Crystal record: W2RuSe4 (P-1)

The starting structure is a guess, made by putting other elements into another crystal's structure, and relaxing or resizing it with learned potentials.

Method
We optimised the atoms and lattice with plane-wave HSE06 in our DFT code, keeping the symmetry. For comparison we relaxed it with r2SCAN (our DFT code) and the machine-learned potential PET-OMAD-S.

Computing times, on virtual CPUs of a shared Intel Xeon server
Method | k-points | One run
HSE06 (our DFT code) | 4×4×4 | 2.3 min on 6 CPUs
r2SCAN (our DFT code) | 4×4×4 | 2.1 min on 2 CPUs
r2SCAN+D3(BJ)-ATM+SOC (our DFT code) | 4×4×4 | 4.2 min on 6 CPUs
G0W0@r2SCAN (VASP) | 3×3×3 | not given
PET-OMAD-S | n/a | under 1 s on 1 CPU
One run is the wall time to compute the 14-atom cell from scratch, at fixed geometry with those k-points, plus any analysis of its bands, orbitals and charges, which differs between methods.

Spin-orbit coupling is left out of the properties listed below, though the crystal holds W.

Structure
The crystal is triclinic (P-1). Its primitive cell in POSCAR format:
W2RuSe4
1.0
6.673 -0.0093 0.0236
-0.4454 6.6506 -0.0103
-0.2903 -0.4886 6.8068
Se Ru W
8 2 4
Direct
0.1268 0.871 0.7698
0.8732 0.129 0.2302
0.2139 0.3791 0.6198
0.7861 0.6209 0.3802
0.2877 0.7757 0.2818
0.7123 0.2243 0.7182
0.3693 0.2672 0.1215
0.6307 0.7328 0.8785
0.0906 0.4475 0.2639
0.9094 0.5525 0.7361
0.0415 0.2366 0.9109
0.9585 0.7634 0.0891
0.2627 0.5841 0.9484
0.7373 0.4159 0.0516

Properties
Band gap (eV): HSE06 gives 1.09, r2SCAN gives 0.63
Formation energy (eV/atom): HSE06 gives −0.579, r2SCAN gives −0.547, PET-OMAD-S gives −0.431
Volume per atom (Å³): HSE06 gives 21.58, r2SCAN gives 21.75, PET-OMAD-S gives 21.01
Bulk modulus (GPa): PET-OMAD-S gives 47
Harmonic-mean electron mass (m_e): r2SCAN gives 0.976

Stability
At 0 K, PBEsol in our DFT code finds no imaginary vibration at the zone centre.